Relaxed surfaces of Ni2PSbAs2 (Pm)

Miller indices refer to the conventional cell with roughly a = 4.8 Å, b = 3.6 Å, c = 5.8 Å, beta = 89.3°. A slab's termination, or an adsorbate's site, needn't be the most stable one. Unless it was free, the lattice is the bulk crystal's, which may come from another functional.

A (110) slab with CH3 added as an adsorbate (As6CH3Ni6P3Sb3), relaxed in RPBE with the first 10 atoms held:
22
Lattice="5.9345 0 0 -0.0177 6.0613 0 0 0 21.3821" pbc="T T F"
Sb 2.209 5.751 5.923
As 0.865 2.668 6.142
Ni 3.056 3.428 6.712
Ni 5.879 0.593 6.816
P 3.78 1.368 7.13
As 5.218 4.398 7.057
As 0.794 1.298 8.818
Sb 2.251 4.342 8.828
Ni 3.09 1.955 9.323
Ni 5.85 5.162 9.459
As 5.148 2.943 9.898
P 3.852 6.002 9.947
As 0.811 5.418 11.781
Sb 2.236 2.425 11.906
Ni 3.118 0.034 12.04
Ni 5.802 3.264 12.14
P 3.889 4.162 12.74
As 5.161 1.052 12.77
C 5.41 0.843 14.749
H 0.511 1.098 15
H 5.165 5.872 15.036
H 4.722 1.541 15.24
